Relaxed point defects in Hf3IrN (Cmcm)

Each is one defect in a periodic cell, named by the atoms that it adds and removes. Nearby atoms may have rearranged, and its site needn't be the most stable one. Unless it was free, the lattice is the bulk crystal's, which may come from another functional.

One Hf vacancy (Hf35Ir12N12), relaxed in r2SCAN:
59
Lattice="-9.7106 0 0 4.8553 5.7608 8.7488 0 23.0432 17.4975" pbc="T T T"
Ir -8.06 2.798 2.187
Ir -4.855 2.802 2.187
Ir -1.651 2.798 2.187
Hf 0 4.255 3.847
Hf -6.482 4.25 3.855
Hf -3.229 4.25 3.855
Hf -4.855 5.104 6.501
Hf -1.611 5.144 6.562
Hf 1.611 5.144 6.562
Ir -4.855 8.692 6.616
Hf 0 7.261 8.249
Hf -6.424 7.242 8.316
Hf -3.287 7.242 8.316
N -4.855 5.668 8.603
N -6.475 11.519 8.757
N -3.235 11.519 8.757
N 0 11.526 8.774
Hf -4.855 10.015 9.276
Hf -1.627 10.011 9.268
Hf 1.627 10.011 9.268
Hf -6.491 12.154 10.936
Hf -3.22 12.154 10.936
Hf 0 12.16 10.936
Ir -4.855 14.304 10.936
Ir -8.085 14.365 10.936
Ir -1.626 14.365 10.936
Hf -6.428 15.784 12.623
Hf -3.282 15.784 12.623
Hf 0 15.77 12.625
N -3.235 11.519 13.115
N 0 11.526 13.097
N 3.235 11.519 13.115
N -4.855 17.189 13.269
Hf -4.855 13.03 13.633
Hf -1.616 13.034 13.642
Hf 1.616 13.034 13.642
Ir -3.219 14.445 15.316
Ir 3.219 14.445 15.316
Hf -1.611 16.666 15.31
Hf 1.611 16.666 15.31
Hf -4.855 16.625 15.371
Hf -6.472 18.794 16.979
Hf -3.239 18.794 16.979
Hf 0 18.791 16.988
N -6.523 23.04 17.511
N -3.188 23.04 17.511
Hf -4.855 21.531 17.996
Hf -1.573 21.545 17.998
Hf 1.573 21.545 17.998
Hf -6.409 23.659 19.685
Hf -3.301 23.659 19.685
N -3.188 23.04 21.858
N 3.188 23.04 21.858
Hf -1.569 24.524 22.304
Hf 1.569 24.524 22.304
Hf -4.855 24.544 22.372
Ir 0 25.974 24.005
Ir -3.219 25.967 24.053
Ir 3.219 25.967 24.053

One Ir vacancy (Hf36Ir11N12), relaxed in r2SCAN:
59
Lattice="-9.7106 0 0 4.8553 5.7608 8.7488 0 23.0432 17.4975" pbc="T T T"
Ir -8.094 2.844 2.187
Ir -4.855 2.83 2.187
Ir -1.616 2.844 2.187
Hf -6.486 4.277 3.867
Hf -3.225 4.277 3.867
Hf 0 4.302 3.859
N -4.855 5.762 4.383
Hf -4.855 5.122 6.586
Hf -1.628 5.139 6.576
Hf 1.628 5.139 6.576
Ir -8.088 8.687 6.599
Ir -1.622 8.687 6.599
Hf -6.469 7.254 8.258
Hf -3.241 7.254 8.258
Hf 0 7.263 8.27
Hf -1.631 10.038 9.256
Hf 1.631 10.038 9.256
Hf -4.855 10.063 9.265
Hf 0 12.122 10.936
Hf -6.469 12.249 10.936
Hf -3.242 12.249 10.936
Ir -8.137 14.348 10.936
Ir -1.573 14.348 10.936
Hf -6.464 15.745 12.543
Hf -3.246 15.745 12.543
Hf 0 15.781 12.63
N -3.23 11.542 13.137
N 3.23 11.542 13.137
N -8.062 17.263 13.111
N -1.649 17.263 13.111
Hf -1.615 13.047 13.62
Hf 1.615 13.047 13.62
Hf -4.855 13.017 13.709
Ir 0 14.47 15.329
Hf -4.855 16.644 15.286
Hf -1.628 16.66 15.296
Hf 1.628 16.66 15.296
Hf 0 18.778 16.912
Hf -6.47 18.808 17.001
Hf -3.241 18.808 17.001
N -4.855 17.283 17.489
N -1.625 17.303 17.484
N 1.625 17.303 17.484
N -6.504 23.024 17.51
N -3.206 23.024 17.51
N 0 23.016 17.522
Hf -4.855 21.542 17.99
Hf -1.609 21.506 18.078
Hf 1.609 21.506 18.078
Hf -6.476 23.667 19.685
Hf -3.234 23.667 19.685
Hf 0 23.685 19.685
N 0 23.016 21.847
Hf -4.855 24.545 22.351
Hf -1.614 24.536 22.363
Hf 1.614 24.536 22.363
Ir -3.233 25.969 24.021
Ir 0 25.991 24.041
Ir 3.233 25.969 24.021

One N vacancy (Hf36Ir12N11), relaxed in r2SCAN:
59
Lattice="-9.7106 0 0 4.8553 5.7608 8.7488 0 23.0432 17.4975" pbc="T T T"
N -6.466 0 0
N -3.244 0 0
Ir -8.1 2.822 2.184
Ir -4.855 2.815 2.184
Ir -1.61 2.822 2.184
Hf -6.477 4.256 3.859
Hf -3.233 4.256 3.859
Hf 0 4.255 3.873
Hf -4.855 5.124 6.495
Hf -1.634 5.15 6.559
Hf 1.634 5.15 6.559
Ir -4.855 8.661 6.601
Hf -6.517 7.299 8.242
Hf -3.194 7.299 8.242
Hf 0 7.266 8.256
N -6.475 11.522 8.749
N -3.236 11.522 8.749
N 0 11.522 8.749
Hf -4.855 10.017 9.251
Hf -1.615 10.019 9.255
Hf 1.615 10.019 9.255
Hf 0 12.149 10.936
Hf -6.47 12.151 10.933
Hf -3.241 12.151 10.933
Ir -8.084 14.364 10.927
Ir -1.627 14.364 10.927
Hf -6.474 15.771 12.633
Hf -3.237 15.771 12.633
Hf 0 15.767 12.618
N -3.244 11.526 13.115
N 0 11.523 13.101
N 3.244 11.526 13.115
N -8.1 17.277 13.131
N -4.855 17.281 13.145
N -1.611 17.277 13.131
Hf -4.855 13.037 13.628
Hf -1.619 13.033 13.614
Hf 1.619 13.033 13.614
Ir -3.228 14.44 15.319
Ir 3.228 14.44 15.319
Hf -4.855 16.655 15.31
Hf -1.615 16.653 15.313
Hf 1.615 16.653 15.313
Hf -6.471 18.785 16.991
Hf -3.24 18.785 16.991
Hf 0 18.787 16.995
Hf -4.855 21.538 17.99
Hf -1.661 21.505 18.004
Hf 1.661 21.505 18.004
Ir 0 20.143 19.646
Hf -6.489 23.654 19.687
Hf -3.221 23.654 19.687
Hf 0 23.68 19.751
Hf -4.855 24.549 22.374
Hf -1.622 24.548 22.388
Hf 1.622 24.548 22.388
Ir -3.245 25.982 24.062
Ir 0 25.989 24.062
Ir 3.245 25.982 24.062
